Relaxed surfaces of F2HgMgBa2P2 (P-4m2)

Miller indices refer to the conventional cell with roughly a = 4.3 Å, c = 9.2 Å. A slab's termination, or an adsorbate's site, needn't be the most stable one. Unless it was free, the lattice is the bulk crystal's, which may come from another functional.

A (102) slab (8 Ba, 8 F, 4 Hg, 4 Mg and 8 P atoms), relaxed in r2SCAN+rVV10 with the first 16 atoms held:
32
Lattice="4.2915 0 0 0 12.7839 0 0 0 26.9316" pbc="T T F"
Mg 0 3.511 11.08
F 0 9.903 11.08
P 0 0.905 11.615
Ba 0 7.34 11.654
P 2.146 4.676 12.136
Ba 2.146 11.025 12.097
Hg 2.146 2.07 12.671
F 2.146 8.462 12.671
Mg 0 0.629 14.261
F 0 7.021 14.261
Ba 0 4.458 14.834
P 0 10.807 14.795
P 2.146 1.795 15.317
Ba 2.146 8.144 15.278
F 2.146 5.581 15.851
Hg 2.146 11.973 15.851
F 0 12.685 7.916
Mg 0 6.318 8.026
P 0 3.771 8.451
Ba 0 10.176 8.562
P 2.146 7.565 8.668
Ba 2.146 1.152 8.845
F 2.146 11.318 9.438
Hg 2.146 4.907 9.478
F 0 4.184 17.509
Mg 0 10.636 17.522
Ba 0 1.566 18.076
P 0 7.873 18.106
Ba 2.146 5.318 18.38
P 2.146 11.721 18.493
Hg 2.146 9.104 18.71
F 2.146 2.801 18.995

A (112) slab (10 Ba, 10 F, 5 Hg, 5 Mg and 10 P atoms), relaxed in r2SCAN+rVV10:
40
Lattice="6.0691 0 0 0 11.2514 0 0 0 26.9425" pbc="T T F"
P 4.609 6.107 7.898
Ba 1.537 0.502 8.097
F 0.148 9.728 8.346
F 2.925 9.729 8.341
Mg 5.919 4.099 8.481
Hg 3.075 4.315 8.532
Ba 1.545 7.572 8.691
P 4.552 1.914 8.751
Ba 4.571 10.019 10.275
P 1.471 4.435 10.497
Mg 3.047 2.367 10.933
F 0.052 7.979 10.855
F 3.006 7.986 10.864
Hg 5.993 2.315 10.955
P 1.528 0.238 11.341
Ba 4.563 5.959 11.405
Ba 1.524 8.456 12.959
P 4.547 2.872 13.098
Hg 3.052 0.715 13.471
Mg 6.057 0.715 13.471
F 0.048 6.341 13.471
F 3.002 6.341 13.471
P 4.547 9.81 13.845
Ba 1.524 4.226 13.983
Ba 4.563 6.723 15.538
P 1.528 1.193 15.601
Mg 3.047 10.314 16.01
Hg 5.993 10.367 15.987
F 0.052 4.703 16.088
F 3.006 4.695 16.078
P 1.471 8.247 16.445
Ba 4.571 2.662 16.667
P 4.552 10.768 18.192
Ba 1.545 5.109 18.252
Hg 3.075 8.366 18.41
Mg 5.919 8.583 18.461
F 0.148 2.954 18.597
F 2.925 2.953 18.601
Ba 1.537 0.928 18.845
P 4.609 6.575 19.044

A (101) slab (6 Ba, 6 F, 3 Hg, 3 Mg and 6 P atoms), relaxed in r2SCAN+rVV10 with the first 10 atoms held:
24
Lattice="4.2915 0 0 0 10.4008 0 0 0 26.8705" pbc="T T F"
P 2.146 3.977 11.152
P 0 0.227 11.809
Hg 2.146 1.659 12.458
F 0 6.859 12.458
Ba 2.146 8.239 13.083
Ba 0 4.595 13.788
Mg 0 0.774 14.413
F 2.146 5.974 14.413
P 2.146 2.206 15.061
P 0 8.857 15.718
P 0 1.956 7.952
Hg 2.146 3.041 8.498
F 0 8.489 8.622
Ba 2.146 9.907 9.104
Ba 0 6.275 9.956
Mg 0 2.528 10.497
F 2.146 7.632 10.46
F 0 5.172 16.419
Hg 2.146 10.363 16.375
Ba 2.146 6.521 16.893
Ba 0 2.871 17.787
F 2.146 4.304 18.247
Mg 0 9.702 18.307
P 2.146 0.326 18.937

A (103) slab (10 Ba, 10 F, 5 Hg, 5 Mg and 10 P atoms), relaxed in r2SCAN+rVV10 with the first 16 atoms held:
40
Lattice="4.2915 0 0 0 15.9848 0 0 0 27.3503" pbc="T T F"
Hg 2.146 1.079 11.767
P 2.146 3.74 11.762
Ba 0 6.446 11.82
F 0 9.072 11.767
F 2.146 7.344 13.039
Ba 2.146 9.969 12.987
P 0 12.676 13.045
Mg 0 15.336 13.039
P 2.146 0.283 14.306
F 0 5.615 14.311
Hg 2.146 13.608 14.311
Ba 0 2.99 14.363
Ba 2.146 6.513 15.531
F 2.146 3.887 15.583
P 0 9.219 15.588
Mg 0 11.88 15.583
P 0 3.55 7.979
Mg 0 6.129 8.01
F 2.146 14.662 7.965
Ba 2.146 1.047 8.115
P 2.146 7.203 8.894
Hg 2.146 4.525 9.225
F 0 12.277 9.172
Ba 0 9.776 9.326
Ba 2.146 13.397 10.127
F 2.146 10.685 10.413
P 0 0.185 10.479
Mg 0 2.845 10.528
Hg 2.146 10.103 16.843
F 0 2.277 16.949
P 2.146 12.77 16.871
Ba 0 15.547 17.218
Ba 2.146 3.178 18.034
F 2.146 0.678 18.156
Mg 0 8.492 18.237
P 0 5.756 18.277
Hg 2.146 6.793 19.143
Ba 0 11.954 19.244
P 2.146 9.414 19.414
F 0 14.321 19.411

A (100) slab (12 Ba, 12 F, 6 Hg, 6 Mg and 12 P atoms), relaxed in r2SCAN+rVV10:
48
Lattice="4.2915 0 0 0 18.9484 0 0 0 28.6745" pbc="T T F"
P 2.146 5.887 7.768
Mg 0 4.759 8.043
F 0 0.083 8.057
Ba 2.146 1.521 8.238
Ba 0 7.959 9.791
F 2.146 9.281 9.92
P 0 12.923 9.994
P 0 3.051 10.095
Hg 2.146 4.798 10.105
Hg 2.146 14.122 10.154
F 2.146 18.859 10.159
Ba 0 17.428 10.257
Ba 2.146 10.966 11.896
F 0 9.473 11.957
Mg 0 4.727 12.21
P 2.146 6.297 12.197
Mg 0 14.313 12.217
F 0 0.017 12.301
P 2.146 15.955 12.264
Ba 2.146 1.542 12.373
F 2.146 9.556 14.13
Ba 0 8.024 14.173
P 0 12.665 14.304
Hg 2.146 14.238 14.298
P 0 3.191 14.371
Hg 2.146 4.764 14.377
F 2.146 0.082 14.545
Ba 0 17.498 14.502
Ba 2.146 11.016 16.302
P 2.146 6.481 16.41
F 0 9.492 16.374
Mg 0 4.839 16.457
Mg 0 14.201 16.465
P 2.146 15.771 16.477
F 0 -0.001 16.717
Ba 2.146 1.492 16.779
Ba 0 7.954 18.418
Hg 2.146 4.648 18.52
F 2.146 9.385 18.515
P 0 12.525 18.579
Hg 2.146 14.272 18.569
P 0 3.449 18.68
F 2.146 18.755 18.754
Ba 0 17.433 18.883
Ba 2.146 10.995 20.437
F 0 9.557 20.617
Mg 0 14.233 20.632
P 2.146 15.362 20.906
